Relaxed structures from a DFT study of interstitial H near the interface of SiO2 on the polar faces of Al0.25Ga0.75N

They can include metastable forms and reference structures, such as a clean host or a free molecule. Learned potentials proposed many of the starting structures, and made any amorphous part.

A periodic cell (Al20Ga59H7N75O73Si33, net moment 1 μB), relaxed in r2SCAN:
267
Lattice="11.4786 0 0 -0.4415 11.4701 0 0.8757 -0.6175 24.9292" pbc="T T T"
N 2.268 8.831 0.419
N 8.467 7.162 0.468
N 5.391 7.92 0.648
N 4.582 11.049 0.55
N 9.371 4.147 0.66
N 6.212 4.889 0.723
N 3.264 5.712 0.691
N 0.128 6.437 0.669
N 1.837 0.405 0.841
N 7.19 1.902 0.838
N 1.003 3.389 0.818
N 10.727 9.548 0.807
N 7.748 10.307 0.817
N 10.342 1.133 0.899
N 4.097 2.696 0.935
Ga 8 5.395 1.228
Ga 1.887 7.024 1.233
Ga 10.264 7.7 1.2
Ga 4.061 9.287 1.181
Ga 6.749 0.083 1.291
Ga 3.704 0.844 1.269
Ga 11.123 4.693 1.306
Al 4.985 6.167 1.347
Ga 7.184 8.49 1.251
Al 1.021 10.057 1.25
Al 0.561 1.654 1.427
Ga 8.979 2.384 1.376
Ga 2.75 3.974 1.403
Al 9.464 10.849 1.375
Ga 5.874 3.167 1.474
N 3.688 0.856 3.25
N 7.999 5.443 3.218
N 1.938 7.012 3.221
N 10.242 7.716 3.18
N 7.119 8.459 3.209
N 4.073 9.224 3.187
N 1.069 9.981 3.167
N 6.73 0.086 3.252
N 0.592 1.647 3.291
N 8.934 2.399 3.323
N 2.77 4.001 3.336
N 11.133 4.688 3.253
N 4.97 6.219 3.251
N 9.416 10.788 3.258
N 5.87 3.208 3.387
Ga 7.619 10.242 3.744
Ga 1.913 0.328 3.847
Ga 0.135 6.477 3.845
Al 5.381 7.986 3.831
Al 2.347 8.757 3.85
Ga 10.755 9.496 3.821
Ga 10.295 1.123 3.886
Ga 7.163 1.877 3.931
Ga 4.08 2.654 3.92
Ga 0.996 3.439 3.923
Ga 9.359 4.205 3.896
Al 6.281 4.977 3.897
Al 3.224 5.751 3.884
Ga 8.487 7.212 3.851
Ga 4.527 11.021 3.882
H 8.319 -0.042 5.514
N 5.387 8.055 5.749
N 1.885 0.344 5.79
N 10.271 1.11 5.826
N 9.404 4.222 5.843
N 6.285 4.987 5.792
N 3.198 5.771 5.786
N 0.155 6.452 5.815
N 8.487 7.271 5.805
N 2.375 8.737 5.77
N 10.767 9.495 5.769
N 7.608 10.461 5.766
N 7.141 1.838 5.875
N 4.071 2.659 5.859
N 0.958 3.456 5.851
N 4.522 11.014 5.853
Ga 0.578 1.64 6.45
Ga 8.939 2.412 6.448
Ga 2.744 3.974 6.447
Al 11.148 4.706 6.438
Al 1.893 6.995 6.414
Ga 10.282 7.732 6.437
Al 4.085 9.261 6.447
Ga 1.05 10.025 6.441
Al 6.605 0.141 6.514
Ga 3.628 0.86 6.469
Ga 5.847 3.205 6.478
Ga 8.041 5.46 6.5
Ga 4.962 6.246 6.5
Ga 7.116 8.417 6.507
Ga 9.542 10.774 6.48
N 11.143 4.685 8.314
N 1.894 6.988 8.306
N 4.127 9.241 8.349
N 6.699 0.125 8.365
N 3.616 0.898 8.415
N 0.598 1.593 8.381
N 8.929 2.401 8.355
N 5.819 3.239 8.425
N 2.777 3.941 8.377
N 7.99 5.454 8.441
N 10.234 7.767 8.361
N 7.098 8.508 8.416
N 1.017 10.094 8.385
N 9.393 10.787 8.358
N 5.021 6.26 8.482
Al 4.07 2.688 8.947
Ga 0.093 6.481 8.939
Al 1.889 0.364 9.039
Ga 10.267 1.127 8.972
Ga 7.162 1.928 9.029
Ga 0.994 3.41 9.019
Ga 9.38 4.184 9.014
Ga 3.222 5.713 9.05
Ga 2.327 8.784 8.985
Ga 7.611 10.311 8.986
Ga 4.499 11.046 9.032
Al 6.279 4.961 9.138
Ga 8.486 7.243 9.092
Al 5.374 8.024 9.147
Ga 10.728 9.532 9.06
N 4.049 2.724 10.786
N 1.902 0.406 10.945
N 10.254 1.141 10.865
N 0.958 3.348 10.948
N 9.397 4.122 10.92
N 0.12 6.518 10.85
N 2.317 8.736 10.911
N 7.621 10.316 10.884
N 7.217 1.926 10.96
N 3.156 5.747 11.032
N 8.481 7.237 11.014
N 10.683 9.565 10.974
N 4.487 11.038 10.989
N 6.28 4.934 11.091
N 5.332 8.083 11.102
Al 1.831 7.005 11.249
Ga 3.694 0.969 11.414
Ga 6.728 0.133 11.524
Al 0.517 1.581 11.524
Ga 11.167 4.705 11.504
Ga 9.37 10.843 11.509
Al 8.976 2.387 11.553
Ga 5.781 3.086 11.603
Ga 2.709 3.903 11.66
Ga 8.127 5.418 11.678
Ga 10.271 7.773 11.713
Ga 7.188 8.554 11.659
Al 3.942 9.335 11.699
Ga 4.946 6.237 11.793
Ga 0.993 10.059 11.774
O 5.154 2.035 13.064
O 11.698 1.149 13.173
H 2.765 3.755 13.176
O 11.4 5.161 13.24
H 10.444 7.841 13.227
O 6.911 -0.138 13.28
O 9.223 2.164 13.253
O 3.185 9.605 13.271
O 8.709 5.272 13.384
O 7.6 8.911 13.412
O 5.006 6.109 13.618
O 9.115 11.079 13.623
Si 10.275 1.15 13.928
Si 7.559 10.406 13.994
Si 10.107 5.246 14.188
Si 5.283 2.228 14.68
Si 3.221 9.186 14.843
O 6.431 3.392 14.878
O 3.271 7.585 14.926
Si 4.218 6.285 15.019
O 3.793 2.585 15.214
O 10.223 4 15.214
O 3.128 5.096 15.232
O 10.131 6.55 15.188
O 4.616 9.808 15.317
O 5.705 0.935 15.537
O 10.599 1.458 15.483
O 7.136 10.518 15.554
O 1.218 3.17 15.683
Si 2.761 3.651 15.845
O 1.968 9.586 15.827
Si 11.121 2.931 15.998
O 7.85 5.521 15.98
Si 5.595 10.891 15.971
Si 7.211 4.008 16.163
O 5.195 6.45 16.343
Si 9.022 6.645 16.341
O 8.699 8.24 16.597
O 10.954 9.697 16.706
O 8.237 2.931 16.804
Si 1.032 9.427 17.152
O 6.054 4.186 17.293
O 3.025 3.746 17.421
Si 9.516 9.386 17.425
O 5.307 10.703 17.531
O 10.729 3.052 17.578
Si 5.699 5.706 17.719
O 9.576 6.164 17.79
O 8.598 10.692 17.78
O 1.12 7.968 17.919
Si 9.195 2.931 18.125
O 1.519 10.562 18.234
O 7.017 6.25 18.551
Si 3.194 4.621 18.746
O 4.461 5.636 18.744
O 1.905 5.576 18.942
O 9.962 8.891 18.913
O 9.074 1.568 18.965
Si 8.534 5.754 18.963
Si 5.552 -0.376 19.069
Si 8.576 0.047 19.125
O 8.701 4.142 19.106
O 4.576 0.921 19.193
Si 1.455 7.093 19.264
O 7.025 0.076 19.512
Si 1.777 -0.341 19.748
O 3.449 3.476 19.847
O 4.575 9.748 19.84
O 2.147 1.222 19.935
O 2.671 7.864 20.006
Si 3.625 1.894 20.098
Si 10.079 9.819 20.246
O 11.301 10.861 20.21
O 8.998 6.485 20.327
O 11.675 6.859 20.292
O 8.792 10.762 20.405
Si 3.352 9.145 20.719
O 2.267 10.339 20.809
Si 10.292 7.106 21.08
O 10.201 8.694 21.382
O 4.316 1.93 21.556
O 5.749 -0.252 22.082
O 3.664 8.68 22.258
Si 5.229 1.164 22.611
O 10.164 6.438 22.596
O 6.167 8.618 23.115
O 5.332 4.166 23.215
O 1.548 7.303 23.205
O 11.485 4.227 23.268
O 2.733 4.695 23.314
O 6.44 1.924 23.387
O 10.15 1.9 23.359
O 8.768 4.108 23.356
O 7.398 6.24 23.365
O 1.524 0.877 23.465
O 4.673 6.591 23.5
O 8.738 8.311 23.534
Si 2.678 8.381 23.524
Ga 5.986 10.348 23.492
O 8.171 -0.578 23.553
Ga 1.164 5.563 23.638
Si 8.96 6.723 23.649
O 1.962 9.855 23.646
O 10.314 10.347 23.617
O 4.109 0.64 23.747
Ga 7.006 3.714 23.703
Ga 11.257 0.594 23.842
Si 10.188 3.446 23.77
Si 4.184 5.064 23.815
Si 6.141 7.218 23.795
Si 2.685 -0.064 24.008
Si 8.838 9.841 23.967
H 8.025 1.269 24.741
H 1.909 2.765 24.721
H 11.558 9.016 24.714
H 5.068 2.134 24.852

A periodic cell (Al20Ga59H7N75O73Si33, net moment 1 μB), relaxed in r2SCAN:
267
Lattice="11.4786 0 0 -0.4415 11.4701 0 0.8757 -0.6175 24.9292" pbc="T T T"
N 2.258 8.842 0.388
N 8.533 7.157 0.455
N 4.631 11.125 0.553
N 9.401 4.153 0.659
N 6.263 4.836 0.692
N 3.263 5.668 0.673
N 0.172 6.435 0.676
N 1.873 0.411 0.843
N 7.237 1.889 0.85
N 1.02 3.382 0.834
N 5.418 7.901 0.839
N 10.745 9.566 0.827
N 7.801 10.364 0.785
N 10.374 1.133 0.906
N 4.129 2.7 0.942
Ga 3.998 9.4 1.089
Ga 8.034 5.394 1.243
Ga 1.924 7.02 1.248
Ga 10.325 7.704 1.229
Ga 7.37 8.549 1.225
Ga 3.729 0.866 1.317
Ga 11.15 4.695 1.328
Al 4.987 6.014 1.298
Al 1.032 10.07 1.28
Ga 6.798 0.085 1.356
Ga 9.018 2.393 1.399
Ga 2.761 3.949 1.431
Al 9.491 10.869 1.431
Al 0.587 1.65 1.452
Ga 5.917 3.135 1.494
Al 5.398 7.997 2.975
N 4.063 9.27 3.114
N 8.025 5.452 3.228
N 4.995 6.186 3.194
N 1.981 7.014 3.235
N 10.271 7.719 3.203
N 7.179 8.497 3.178
N 1.095 9.984 3.189
N 6.773 0.086 3.296
N 3.722 0.858 3.282
N 0.623 1.643 3.313
N 8.972 2.408 3.34
N 11.166 4.691 3.272
N 9.433 10.793 3.3
N 5.908 3.209 3.403
N 2.803 4 3.358
Ga 1.944 0.329 3.885
Ga 10.32 1.124 3.935
Ga 9.39 4.212 3.927
Al 6.318 4.98 3.922
Al 3.261 5.753 3.909
Ga 0.165 6.48 3.876
Ga 8.507 7.221 3.89
Al 2.381 8.761 3.868
Ga 10.776 9.501 3.867
Ga 7.652 10.272 3.927
Ga 4.572 11.022 3.917
Ga 7.212 1.877 3.974
Ga 4.119 2.656 3.954
Ga 1.024 3.436 3.952
H 5.511 7.911 5.054
N 1.938 0.341 5.825
N 6.319 4.976 5.818
N 3.245 5.758 5.81
N 0.196 6.451 5.846
N 8.522 7.25 5.844
N 2.417 8.742 5.796
N 10.774 9.513 5.812
N 10.318 1.115 5.864
N 7.192 1.834 5.906
N 4.115 2.652 5.889
N 0.992 3.446 5.88
N 9.44 4.219 5.873
N 7.622 10.301 5.878
N 4.597 11.001 5.881
N 5.428 8.012 6.059
Al 1.936 6.986 6.428
Al 6.765 0.084 6.498
Ga 3.696 0.845 6.492
Ga 0.615 1.623 6.485
Ga 8.982 2.4 6.47
Ga 5.9 3.18 6.504
Ga 2.776 3.958 6.47
Al 11.183 4.7 6.465
Ga 8.079 5.466 6.533
Ga 10.313 7.74 6.467
Al 4.105 9.289 6.514
Ga 1.054 10.032 6.465
Ga 9.436 10.786 6.462
Ga 4.997 6.178 6.599
Ga 7.243 8.521 6.586
N 11.185 4.671 8.348
N 1.936 6.963 8.326
N 6.76 0.107 8.392
N 3.672 0.889 8.444
N 0.65 1.578 8.425
N 8.978 2.388 8.387
N 2.812 3.923 8.405
N 10.279 7.768 8.414
N 4.172 9.239 8.409
N 1.067 10.092 8.429
N 9.437 10.772 8.395
N 5.866 3.229 8.457
N 8.032 5.446 8.485
N 7.149 8.486 8.523
N 5.056 6.233 8.562
Ga 10.312 1.105 8.992
Ga 7.21 1.908 9.043
Al 4.116 2.678 8.964
Ga 9.419 4.168 9.037
Ga 0.129 6.468 8.96
Ga 2.371 8.756 8.96
Ga 7.663 10.295 9.042
Al 1.956 0.367 9.064
Ga 1.032 3.391 9.052
Ga 3.258 5.685 9.082
Ga 8.528 7.235 9.144
Ga 10.775 9.537 9.09
Ga 4.561 11.052 9.063
Al 6.325 4.944 9.177
Al 5.423 8.011 9.195
N 4.089 2.727 10.801
N 10.303 1.123 10.897
N 9.436 4.105 10.948
N 0.158 6.491 10.883
N 2.359 8.687 10.89
N 1.985 0.389 11.01
N 7.259 1.916 10.993
N 0.995 3.311 10.995
N 7.693 10.298 10.953
N 4.535 11.029 11.043
N 6.321 4.929 11.13
N 3.194 5.722 11.064
N 8.541 7.238 11.079
N 10.817 9.575 11.085
N 5.348 8.08 11.177
Al 1.87 6.96 11.266
Ga 3.795 1 11.537
Ga 11.203 4.675 11.534
Ga 6.792 0.118 11.554
Al 0.554 1.544 11.577
Al 9.023 2.371 11.578
Ga 5.823 3.08 11.605
Ga 1.165 10.052 11.611
Ga 9.437 10.834 11.557
Ga 2.747 3.885 11.682
Ga 8.165 5.405 11.693
Ga 7.224 8.541 11.714
Al 3.947 9.34 11.693
Ga 4.976 6.217 11.827
Ga 10.335 7.744 11.764
O 5.09 1.976 13.054
O 2.731 9.753 13.138
O 11.722 0.982 13.204
H 2.788 3.755 13.2
O 6.956 -0.064 13.324
O 9.307 2.137 13.273
O 11.404 5.137 13.277
H 10.543 7.848 13.277
O 8.706 5.247 13.406
O 7.548 8.915 13.482
O 4.993 6.04 13.656
O 9.106 11.042 13.762
Si 10.303 1.091 13.98
Si 7.525 10.411 14.062
Si 10.101 5.236 14.207
Si 5.223 2.265 14.662
O 3.259 7.687 14.664
Si 3.035 9.277 14.705
O 6.397 3.41 14.79
Si 4.14 6.355 14.985
O 4.44 10.008 14.954
O 3.747 2.703 15.162
O 10.174 4.006 15.249
O 10.111 6.554 15.19
O 3.004 5.219 15.264
O 10.627 1.459 15.521
O 5.627 1.01 15.585
O 6.959 10.482 15.59
O 1.168 3.223 15.705
Si 2.703 3.734 15.833
O 1.903 9.577 15.825
O 7.762 5.591 15.911
Si 5.41 10.911 15.876
Si 11.08 2.951 16.033
Si 7.134 4.074 16.082
Si 8.958 6.671 16.297
O 5.046 6.586 16.352
O 8.644 8.269 16.533
O 10.921 9.675 16.644
O 8.148 3.009 16.76
O 5.935 4.271 17.163
Si 0.971 9.409 17.154
O 3 3.764 17.402
Si 9.478 9.402 17.356
O 4.926 10.566 17.371
O 10.639 3.065 17.602
Si 5.591 5.767 17.676
O 8.615 10.749 17.653
O 9.475 6.182 17.756
O 1.072 7.942 17.889
Si 9.082 2.971 18.096
O 1.436 10.54 18.241
O 6.918 6.288 18.502
Si 3.132 4.612 18.747
O 4.39 5.639 18.742
Si 5.387 -0.447 18.916
O 8.9 1.595 18.904
O 1.823 5.545 18.942
Si 8.428 5.784 18.928
O 9.896 8.918 18.853
Si 8.48 0.048 18.983
O 4.481 0.893 19.107
O 8.584 4.172 19.083
O 6.906 -0.039 19.205
Si 1.381 7.069 19.245
Si 1.691 -0.367 19.763
O 3.379 3.446 19.826
O 4.468 9.727 19.793
O 2.096 1.185 19.965
O 2.604 7.818 19.991
Si 3.578 1.863 20.064
O 11.577 6.885 20.243
Si 9.967 9.845 20.191
O 11.199 10.879 20.196
O 8.894 6.513 20.289
O 8.664 10.778 20.287
Si 3.276 9.104 20.7
O 2.162 10.272 20.807
Si 10.195 7.128 21.034
O 10.063 8.717 21.325
O 4.344 1.899 21.484
O 5.766 -0.278 22.059
O 3.646 8.633 22.224
O 10.114 6.447 22.537
Si 5.24 1.147 22.565
O 5.36 4.157 23.202
O 1.507 7.332 23.207
O 6.461 1.897 23.337
O 8.785 4.107 23.335
O 11.489 4.269 23.261
O 2.758 4.738 23.254
O 10.191 1.913 23.358
O 6.128 8.659 23.362
O 8.241 -0.555 23.474
O 1.555 0.911 23.48
O 7.405 6.27 23.459
Si 2.654 8.399 23.505
Ga 6.047 10.435 23.516
Ga 1.188 5.579 23.645
O 4.721 6.583 23.581
O 8.758 8.328 23.558
O 1.988 9.89 23.615
O 10.372 10.357 23.56
O 4.129 0.664 23.717
Ga 7.035 3.665 23.681
Si 8.983 6.737 23.655
Si 10.21 3.46 23.768
Si 4.204 5.046 23.802
Ga 11.291 0.604 23.854
Si 6.159 7.22 23.933
Si 8.897 9.875 23.937
Si 2.714 -0.04 24.011
H 1.927 2.746 24.738
H 11.566 9.041 24.734
H 8.079 1.245 24.753
H 5.084 2.12 24.857

A periodic cell (Al20Ga59H7N75O73Si33, net moment 1 μB), relaxed in r2SCAN:
267
Lattice="11.4786 0 0 -0.4415 11.4701 0 0.8757 -0.6175 24.9292" pbc="T T T"
N 2.261 8.84 0.417
N 8.463 7.18 0.474
N 4.589 11.058 0.56
N 9.368 4.16 0.66
N 6.212 4.9 0.724
N 3.262 5.723 0.695
N 0.123 6.448 0.672
N 5.394 7.929 0.655
N 1.828 0.41 0.84
N 7.192 1.912 0.836
N 1 3.397 0.821
N 10.719 9.561 0.815
N 7.754 10.317 0.809
N 10.338 1.137 0.9
N 4.099 2.717 0.931
Ga 3.697 0.865 1.227
Ga 8 5.41 1.232
Ga 1.882 7.031 1.235
Ga 10.258 7.712 1.208
Ga 4.056 9.288 1.166
Ga 6.77 0.089 1.293
Ga 11.119 4.703 1.309
Ga 7.186 8.513 1.282
Al 1.013 10.063 1.254
Al 0.554 1.662 1.429
Ga 8.98 2.397 1.375
Ga 2.746 3.987 1.404
Al 4.986 6.176 1.35
Al 9.453 10.857 1.399
Ga 5.88 3.177 1.474
N 3.669 0.882 3.23
N 7.998 5.457 3.219
N 1.936 7.019 3.224
N 10.237 7.727 3.186
N 7.116 8.494 3.234
N 4.063 9.229 3.179
N 1.063 9.988 3.171
N 6.736 0.102 3.256
N 0.589 1.655 3.293
N 8.937 2.415 3.319
N 2.77 4.009 3.338
N 11.135 4.696 3.255
N 4.969 6.225 3.253
N 9.408 10.804 3.275
N 5.874 3.216 3.387
Ga 4.507 11.048 3.748
Ga 1.903 0.333 3.834
Ga 0.128 6.487 3.85
Al 5.382 7.989 3.84
Ga 10.742 9.506 3.835
Ga 10.286 1.135 3.896
Ga 7.176 1.888 3.936
Ga 4.086 2.672 3.905
Ga 0.994 3.446 3.925
Ga 9.358 4.221 3.899
Al 6.284 4.987 3.9
Al 3.223 5.759 3.888
Ga 8.477 7.23 3.868
Al 2.337 8.762 3.852
Ga 7.629 10.286 3.875
H 5.413 10.246 5.512
N 1.916 0.33 5.783
N 10.284 1.125 5.826
N 4.094 2.652 5.849
N 9.412 4.234 5.843
N 6.288 4.986 5.794
N 3.197 5.767 5.791
N 0.15 6.456 5.818
N 8.48 7.257 5.816
N 5.364 8.041 5.762
N 2.346 8.732 5.777
N 10.734 9.52 5.777
N 7.57 10.33 5.84
N 4.665 10.907 5.8
N 7.17 1.878 5.873
N 0.966 3.451 5.855
Ga 8.967 2.428 6.443
Ga 2.745 3.981 6.449
Al 11.151 4.71 6.439
Al 1.878 6.982 6.419
Ga 10.264 7.744 6.435
Ga 9.399 10.792 6.418
Al 6.823 0.175 6.524
Ga 3.575 0.935 6.499
Ga 0.571 1.633 6.453
Ga 5.872 3.211 6.487
Ga 8.046 5.475 6.504
Ga 4.975 6.245 6.505
Ga 7.145 8.508 6.492
Al 4.029 9.165 6.5
Ga 1.009 10.022 6.45
N 11.154 4.682 8.315
N 1.898 6.984 8.311
N 9.387 10.79 8.335
N 6.727 0.131 8.371
N 3.641 0.884 8.401
N 0.616 1.584 8.382
N 8.944 2.401 8.355
N 5.83 3.236 8.43
N 2.788 3.93 8.377
N 7.996 5.447 8.447
N 10.235 7.764 8.363
N 7.095 8.491 8.437
N 4.122 9.231 8.372
N 1.022 10.092 8.391
N 5.022 6.251 8.49
Ga 0.092 6.481 8.942
Ga 10.273 1.111 8.963
Ga 7.182 1.932 9.04
Al 4.088 2.691 8.954
Ga 1.001 3.404 9.02
Ga 9.389 4.182 9.015
Ga 2.316 8.777 9.007
Ga 10.714 9.539 9.041
Ga 7.627 10.289 8.996
Ga 4.534 11.039 9.026
Al 1.898 0.353 9.05
Al 6.288 4.959 9.142
Ga 3.227 5.709 9.054
Ga 8.481 7.242 9.092
Al 5.39 8.011 9.159
N 4.057 2.717 10.787
N 10.266 1.136 10.861
N 0.967 3.343 10.949
N 9.407 4.117 10.92
N 0.126 6.513 10.852
N 2.322 8.728 10.929
N 7.632 10.309 10.895
N 1.925 0.405 10.951
N 7.229 1.925 10.97
N 3.162 5.739 11.036
N 8.489 7.231 11.02
N 10.691 9.564 10.963
N 4.503 11.036 10.98
N 6.287 4.928 11.094
N 5.336 8.076 11.116
Al 1.836 6.995 11.261
Ga 3.718 0.967 11.443
Ga 6.744 0.127 11.526
Al 0.528 1.575 11.524
Ga 11.174 4.701 11.505
Ga 9.381 10.839 11.509
Al 8.991 2.384 11.554
Ga 5.79 3.082 11.605
Ga 2.716 3.896 11.661
Ga 8.136 5.414 11.678
Ga 10.278 7.772 11.708
Ga 7.197 8.546 11.668
Al 3.951 9.336 11.702
Ga 4.953 6.228 11.799
Ga 0.994 10.056 11.776
O 5.139 2.011 13.056
O 11.707 1.138 13.173
H 2.775 3.744 13.177
O 11.406 5.153 13.242
H 10.461 7.847 13.223
O 6.916 -0.139 13.284
O 9.237 2.158 13.253
O 3.203 9.644 13.274
O 8.713 5.258 13.384
O 7.601 8.906 13.422
O 5.014 6.067 13.622
O 9.121 11.073 13.629
Si 10.284 1.141 13.929
Si 7.564 10.404 13.999
Si 10.111 5.237 14.188
Si 5.275 2.21 14.675
Si 3.229 9.18 14.834
O 6.434 3.364 14.867
O 3.271 7.576 14.866
Si 4.215 6.276 15.011
O 3.791 2.587 15.207
O 10.224 3.994 15.217
O 3.119 5.098 15.245
O 10.131 6.543 15.185
O 4.63 9.768 15.336
O 5.679 0.911 15.528
O 10.605 1.45 15.485
O 7.137 10.519 15.559
O 1.218 3.164 15.69
O 1.976 9.565 15.824
Si 2.76 3.647 15.85
Si 11.121 2.925 16.002
O 7.845 5.515 15.968
Si 5.593 10.876 15.975
Si 7.207 3.999 16.15
O 5.183 6.46 16.341
Si 9.019 6.636 16.335
O 8.7 8.232 16.594
O 10.96 9.685 16.704
O 8.232 2.927 16.802
Si 1.038 9.414 17.149
O 6.043 4.186 17.27
O 3.029 3.732 17.426
Si 9.52 9.377 17.423
O 5.305 10.704 17.536
O 10.724 3.046 17.58
Si 5.696 5.705 17.708
O 9.572 6.152 17.783
O 8.606 10.685 17.779
O 1.123 7.958 17.921
Si 9.189 2.926 18.125
O 1.529 10.553 18.225
O 7.016 6.243 18.542
Si 3.198 4.613 18.748
O 4.463 5.63 18.74
O 1.908 5.566 18.943
O 9.964 8.879 18.91
O 9.067 1.561 18.962
Si 8.531 5.748 18.96
Si 5.555 -0.383 19.077
Si 8.581 0.037 19.125
O 8.694 4.136 19.106
O 4.586 0.919 19.209
Si 1.455 7.083 19.267
O 7.031 0.058 19.517
Si 1.781 -0.347 19.738
O 4.576 9.741 19.844
O 2.148 1.217 19.923
O 3.456 3.472 19.852
O 2.67 7.855 20.011
Si 3.624 1.89 20.103
Si 10.085 9.81 20.241
O 11.304 10.855 20.193
O 8.998 6.479 20.323
O 11.675 6.845 20.293
O 8.8 10.755 20.404
Si 3.35 9.139 20.72
O 2.266 10.335 20.804
Si 10.291 7.098 21.08
O 10.211 8.688 21.377
O 4.294 1.924 21.572
O 5.743 -0.248 22.088
O 3.66 8.681 22.262
Si 5.223 1.166 22.619
O 10.158 6.439 22.6
O 6.163 8.626 23.123
O 5.327 4.169 23.221
O 1.539 7.31 23.205
O 11.484 4.233 23.267
O 2.73 4.708 23.318
O 6.433 1.929 23.391
O 10.15 1.906 23.364
O 8.764 4.107 23.352
O 7.401 6.248 23.37
O 1.523 0.889 23.463
O 4.678 6.598 23.506
O 8.737 8.324 23.523
Si 2.668 8.387 23.524
Ga 5.995 10.357 23.495
O 8.176 -0.566 23.551
Ga 1.158 5.571 23.641
O 1.954 9.863 23.641
O 10.318 10.354 23.599
Ga 7.004 3.723 23.705
Si 8.96 6.739 23.655
O 4.11 0.637 23.765
Ga 11.255 0.598 23.843
Si 10.186 3.453 23.77
Si 4.183 5.074 23.819
Si 6.146 7.225 23.802
Si 2.676 -0.059 24.006
Si 8.845 9.851 23.962
H 8.027 1.278 24.74
H 1.906 2.772 24.724
H 11.543 9.034 24.723
H 5.077 2.171 24.849
